Relaxed surfaces of ThPr2Co4I (P-6m2)

Miller indices refer to the conventional cell with roughly a = 4.0 Å, c = 12.7 Å. A slab's termination, or an adsorbate's site, needn't be the most stable one. Unless it was free, the lattice is the bulk crystal's, which may come from another functional.

A (0001) slab (16 Co, 4 I, 8 Pr and 4 Th atoms, net moment 0.4 μB), relaxed in r2SCAN:
32
Lattice="4.0191 0 0 0 6.9612 0 0 0 41.7912" pbc="T T F"
I 2.01 1.197 7.991
Pr 0 0.012 10.372
Pr 2.01 3.443 10.415
Co 0 2.311 12.265
Co 0 4.642 12.311
Co 2.01 5.798 12.317
Co 2.01 1.156 12.377
Th 2.01 3.484 14.366
Th 0 6.957 14.369
Co 2.01 1.165 16.389
Co 0 2.321 16.399
Co 0 4.641 16.401
Co 2.01 5.799 16.402
Pr 0 0.002 18.337
Pr 2.01 3.48 18.34
I 2.01 1.16 20.896
I 0 4.641 20.895
Pr 0 0 23.451
Pr 2.01 3.483 23.454
Co 2.01 1.16 25.39
Co 0 2.318 25.39
Co 0 4.646 25.403
Co 2.01 5.802 25.392
Th 0 0.004 27.425
Th 2.01 3.476 27.423
Co 0 4.637 29.414
Co 2.01 1.161 29.48
Co 0 2.317 29.474
Co 2.01 5.791 29.527
Pr 2.01 3.493 31.419
Pr 0 6.923 31.376
I 0 4.678 33.801

A (10-13) slab (32 Co, 8 I, 16 Pr and 8 Th atoms), relaxed in r2SCAN with the first 32 atoms held:
64
Lattice="4.0191 0 0 0 33.4822 0 0 0 24.8546" pbc="T T F"
Co 2.01 5.227 10.531
Co 0 21.969 10.531
Co 2.01 16.579 10.683
Co 0 33.32 10.683
Pr 0 7.457 10.826
Pr 2.01 24.198 10.826
Th 2.01 2.171 11.06
Th 0 18.912 11.06
Pr 2.01 13.626 11.295
Pr 0 30.367 11.295
Co 0 4.487 11.424
Co 2.01 21.228 11.424
I 2.01 10.18 11.514
I 0 26.921 11.514
Co 0 15.872 11.603
Co 2.01 32.614 11.603
Co 0 3.056 13.251
Co 2.01 19.798 13.251
Co 0 14.408 13.404
Co 2.01 31.149 13.404
Pr 2.01 5.286 13.546
Pr 0 22.027 13.546
Th 0 0 13.781
Th 2.01 16.741 13.781
Pr 0 11.455 14.016
Pr 2.01 28.196 14.016
Co 2.01 2.316 14.145
Co 0 19.057 14.145
I 0 8.009 14.234
I 2.01 24.75 14.234
Co 2.01 13.702 14.324
Co 0 30.443 14.324
Co 0 7.624 8.108
Pr 2.01 9.643 8.106
Co 2.01 24.365 8.108
Pr 0 26.384 8.106
Co 2.01 2.379 8.371
Th 0 4.511 8.402
Co 0 19.121 8.371
Th 2.01 21.252 8.402
I 0 12.54 8.527
I 2.01 29.281 8.527
Pr 0 16.073 8.599
Pr 2.01 32.814 8.599
Co 2.01 6.727 8.783
Co 0 23.468 8.783
Co 0 1.484 9.034
Co 2.01 18.225 9.034
Co 2.01 0.69 15.801
Co 0 17.431 15.801
Co 2.01 12.157 16.014
Co 0 28.898 16.014
Pr 0 2.88 16.284
Pr 2.01 19.621 16.284
Th 0 14.403 16.428
Th 2.01 31.144 16.428
Co 2.01 16.556 16.476
Co 0 33.297 16.476
Pr 2.01 9.307 16.823
Co 0 11.309 16.76
Pr 0 26.048 16.823
Co 2.01 28.05 16.76
I 2.01 5.537 17.05
I 0 22.278 17.05

A (0001) slab (8 Co, 2 I, 4 Pr and 2 Th atoms, net moment 0.4 μB), relaxed in r2SCAN with the first 10 atoms held:
16
Lattice="4.0191 0 0 -2.0095 3.4806 0 0 0 39.234" pbc="T T F"
Co 2.01 1.16 13.833
Co 0 2.32 13.854
Pr 0 0 15.781
I 2.01 1.16 18.338
Pr 0 0 20.896
Co 2.01 1.16 22.844
Co 0 2.32 22.823
Th 0 0 24.881
Co 2.01 1.16 26.918
Co 0 2.32 26.94
Pr 0 0 7.93
Co 2.01 1.16 9.779
Co 0 2.32 9.756
Th 0 0 11.823
Pr 0 0 28.968
I 2.01 1.16 31.232

A (10-11) slab (32 Co, 8 I, 16 Pr and 8 Th atoms), relaxed in r2SCAN with the first 24 atoms held:
64
Lattice="4.0191 0 0 0 27.0812 0 0 0 29.0062" pbc="T T F"
Co 2.01 13.123 12.221
Co 0 26.664 12.221
Th 0 10.857 12.818
Th 2.01 24.397 12.818
I 0 3.937 13.379
Co 2.01 8.569 13.411
I 2.01 17.478 13.379
Co 0 22.109 13.411
Pr 2.01 1.168 13.843
Pr 0 14.708 13.843
Co 0 8.291 14.537
Co 2.01 12.548 14.469
Co 2.01 21.832 14.537
Co 0 26.088 14.469
Pr 2.01 6.11 15.158
Pr 0 19.651 15.158
Co 0 12.229 15.585
Co 2.01 25.769 15.585
Th 2.01 9.962 16.182
Th 0 23.502 16.182
I 2.01 3.042 16.743
I 0 16.583 16.743
Co 0 7.674 16.774
Co 2.01 21.215 16.774
Co 0 10.464 8.148
Co 2.01 24.005 8.148
Pr 2.01 8.315 8.38
Pr 0 21.855 8.38
Co 2.01 0.15 8.968
Co 0 13.691 8.968
Th 2.01 11.821 9.53
Th 0 25.361 9.53
I 2.01 4.921 9.605
I 0 18.462 9.605
Co 0 9.475 10.127
Co 2.01 23.016 10.127
Pr 0 1.979 10.207
Pr 2.01 15.52 10.207
Co 2.01 0.02 11.164
Co 2.01 9.086 11.194
Co 0 13.561 11.164
Co 0 22.627 11.194
Pr 0 6.976 11.723
Pr 2.01 20.516 11.723
Pr 0 0.305 17.262
Pr 2.01 13.845 17.262
Co 2.01 7.321 17.845
Co 0 11.759 17.821
Co 0 20.861 17.845
Co 2.01 25.3 17.821
Pr 0 5.303 18.776
Co 2.01 11.266 18.833
Pr 2.01 18.843 18.776
Co 0 24.807 18.833
Th 0 9.005 19.522
Th 2.01 22.546 19.522
Co 2.01 7.065 20.018
Co 0 20.605 20.018
I 0 1.851 20.347
I 2.01 15.392 20.347
Pr 0 12.624 20.584
Pr 2.01 26.164 20.584
Co 2.01 10.43 20.86
Co 0 23.971 20.86

A (10-12) slab (32 Co, 8 I, 16 Pr and 8 Th atoms), relaxed in r2SCAN with the first 22 atoms held:
64
Lattice="4.0191 0 0 0 29.644 0 0 0 27.2405" pbc="T T F"
Co 2.01 2.343 12.016
Co 2.01 17.165 12.016
Th 0 0 12.084
Co 2.01 12.46 12.141
Th 0 14.822 12.084
Co 2.01 27.282 12.141
Co 0 11.934 13.176
Co 0 26.756 13.176
Pr 2.01 9.669 13.285
Pr 2.01 24.491 13.285
Pr 0 3.519 13.956
Pr 0 18.341 13.956
Co 2.01 1.273 14.075
I 2.01 6.321 14.132
Co 2.01 16.095 14.075
I 2.01 21.143 14.132
Co 0 0.709 15.089
Co 0 15.531 15.089
Co 0 10.825 15.214
Th 2.01 13.187 15.157
Co 0 25.647 15.214
Th 2.01 28.009 15.157
Pr 0 6.877 7.809
I 2.01 9.705 7.759
Pr 0 21.699 7.809
I 2.01 24.527 7.759
Co 2.01 4.853 8.218
Co 2.01 19.675 8.218
Th 2.01 1.837 9.047
Th 2.01 16.658 9.047
Co 0 4.102 9.056
Co 0 18.924 9.056
Co 0 14.543 9.418
Co 0 29.365 9.418
Pr 0 11.548 9.989
Pr 0 26.37 9.989
Co 2.01 13.762 10.203
Co 2.01 28.584 10.203
Pr 2.01 5.207 10.891
Pr 2.01 20.029 10.891
Co 0 2.824 10.993
I 0 8.039 10.958
Co 0 17.646 10.993
I 0 22.861 10.958
Co 2.01 10.363 16.22
Co 2.01 25.185 16.22
Pr 0 8.011 16.417
Pr 0 22.833 16.417
Co 0 14.287 17.025
Co 0 29.109 17.025
Pr 2.01 1.672 17.074
Pr 2.01 16.494 17.074
I 0 4.584 17.781
Co 2.01 13.566 17.84
I 0 19.406 17.781
Co 2.01 28.388 17.84
Co 2.01 9.184 18.155
Th 0 11.447 18.177
Co 2.01 24.006 18.155
Th 0 26.269 18.177
Co 0 8.621 19.118
Co 0 23.443 19.118
Pr 2.01 6.788 19.721
Pr 2.01 21.61 19.721

A (20-23) slab (32 Co, 8 I, 16 Pr and 8 Th atoms, net moment 2.1 μB), relaxed in r2SCAN with the first 25 atoms held:
64
Lattice="4.0191 0 0 2.0095 28.1773 0 0 0 27.5722" pbc="T T F"
Th 2.01 25.598 11.366
Pr 2.01 7.162 11.505
Co 2.01 13.636 11.59
Co 4.019 23.256 11.68
I 2.01 3.927 12.713
Co 4.019 13.186 12.659
Pr 4.019 1.122 12.842
Co 2.01 22.846 12.766
Th 2.01 10.864 12.982
Pr 4.019 20.606 13.121
Co 4.019 27.08 13.206
Co 4.019 8.522 13.297
I 4.019 17.371 14.329
Co 2.01 26.63 14.276
Co 2.01 8.112 14.382
Pr 2.01 14.566 14.459
Th 4.019 24.308 14.598
Pr 4.019 5.872 14.738
Co 4.019 12.346 14.822
Co 2.01 21.966 14.913
I 4.019 2.637 15.945
Co 2.01 11.896 15.892
Co 4.019 21.556 15.999
Pr 4.019 28.01 16.075
Th 4.019 9.574 16.215
I 4.019 20.031 7.608
Co 4.019 0.683 7.935
Pr 2.01 17.239 7.972
Co 2.01 10.966 8.239
Th 4.019 26.977 8.186
Pr 4.019 8.872 8.34
Co 4.019 15.276 8.567
Co 2.01 24.931 8.757
I 4.019 5.368 9.142
Pr 2.01 2.338 9.333
Co 2.01 14.631 9.506
Co 4.019 24.302 9.627
Th 4.019 12.347 9.732
Pr 2.01 22.058 9.663
Co 4.019 0.286 10.089
Co 2.01 9.908 10.171
I 2.01 18.744 10.979
Co 4.019 27.975 11.103
Co 4.019 9.354 11.181
Pr 4.019 15.938 11.206
Co 2.01 25.858 16.42
Co 2.01 7.139 16.45
Pr 2.01 19.256 16.453
Co 4.019 25.225 17.377
Co 4.019 6.815 17.516
Pr 4.019 13.068 17.759
Th 2.01 22.88 17.842
Co 2.01 10.852 17.948
Co 4.019 20.593 18.049
I 2.01 16.003 18.14
Pr 2.01 4.699 18.237
Co 4.019 10.258 18.843
Co 2.01 20.14 19.089
Pr 2.01 26.425 19.233
I 2.01 0.988 19.35
Co 4.019 24.258 19.349
Th 2.01 8.219 19.428
Co 4.019 6.308 19.644
Pr 4.019 18.39 19.859

A (20-21) slab (24 Co, 6 I, 12 Pr and 6 Th atoms, net moment 0.1 μB), relaxed in r2SCAN with the first 18 atoms held:
48
Lattice="4.0191 0 0 2.0095 26.4016 0 0 0 25.9356" pbc="T T F"
Co 4.019 14.685 11.225
Co 2.01 23.749 11.26
Pr 2.01 8.562 11.581
Co 4.019 1.429 11.803
I 4.019 19.151 11.819
Th 2.01 12.513 12.107
Co 4.019 23.618 12.413
Pr 2.01 16.463 12.632
Co 2.01 1.255 12.95
Co 4.019 10.319 12.985
Pr 2.01 21.533 13.306
I 2.01 5.721 13.544
Co 4.019 14.4 13.528
Th 2.01 25.484 13.832
Co 2.01 10.187 14.138
Pr 4.019 3.033 14.357
Co 2.01 14.226 14.675
Co 4.019 23.29 14.71
Co 4.019 24.951 8.019
I 2.01 19.618 8.207
Pr 4.019 9.368 8.32
Co 2.009 1.131 8.36
Th 4.019 13.095 8.943
Co 2.009 24.423 9.058
Pr 4.019 16.99 9.278
Pr 4.019 22.297 9.448
Co 4.019 1.378 9.494
Co 2.01 11.028 9.606
I 4.019 6.269 9.733
Co 2.01 14.962 10.158
Pr 2.009 3.301 10.452
Th 4.019 25.923 10.59
Co 4.019 10.709 10.657
Co 2.01 0.851 15.286
Th 4.019 12.042 15.341
Pr 4.019 8.249 15.467
I 2.01 18.573 15.808
Co 2.01 23.285 15.815
Co 4.019 0.638 16.342
Co 2.009 10.16 16.429
Pr 4.019 15.61 16.392
Pr 4.019 21.302 16.643
Co 2.009 13.53 16.884
Th 4.019 25.03 17.061
I 4.019 5.063 17.236
Pr 2.01 2.42 17.606
Co 4.019 10.412 17.569
Co 4.019 12.997 17.914

A (20-21) slab (24 Co, 6 I, 12 Pr and 6 Th atoms, net moment 0.2 μB), relaxed in r2SCAN with the first 20 atoms held:
48
Lattice="4.0191 0 0 2.0095 26.4016 0 0 0 27.0857" pbc="T T F"
Pr 2.01 16.463 11.479
Co 2.01 1.255 11.797
Co 4.019 10.319 11.832
Pr 2.01 21.533 12.153
I 2.01 5.721 12.391
Co 4.019 14.4 12.375
Th 2.01 25.484 12.679
Co 2.01 10.187 12.985
Pr 4.019 3.033 13.204
Co 2.01 14.226 13.522
Co 4.019 23.29 13.558
Pr 4.019 8.103 13.879
Co 2.01 0.97 14.1
I 2.01 18.692 14.116
Th 4.019 12.054 14.404
Co 2.01 23.159 14.71
Pr 4.019 16.005 14.929
Co 4.019 0.796 15.248
Co 2.01 9.86 15.283
Pr 4.019 21.074 15.604
Co 2.01 24.527 8.098
Co 4.019 1.458 8.508
Pr 4.019 22.423 8.624
I 4.019 6.271 8.794
Th 4.019 26.057 9.3
Pr 2.01 3.459 9.532
Co 4.019 11.006 9.747
Pr 2.01 8.808 10.231
Co 4.019 14.504 10.21
Co 2.01 23.806 10.186
I 4.019 19.231 10.342
Co 4.019 1.593 10.695
Th 2.01 12.571 10.973
Co 4.019 23.592 11.304
Co 2.01 14.017 15.797
Th 4.019 24.935 16.13
Co 4.019 9.757 16.397
I 4.019 5.175 16.532
Pr 2.01 2.238 16.767
Co 4.019 13.733 16.891
Co 2.01 22.974 16.868
Co 4.019 0.112 17.339
Pr 2.01 7.931 17.509
I 4.019 18.026 17.764
Th 2.01 11.627 17.856
Pr 2.01 15.343 18.395
Co 4.019 9.831 18.601
Co 4.019 13.201 19.02
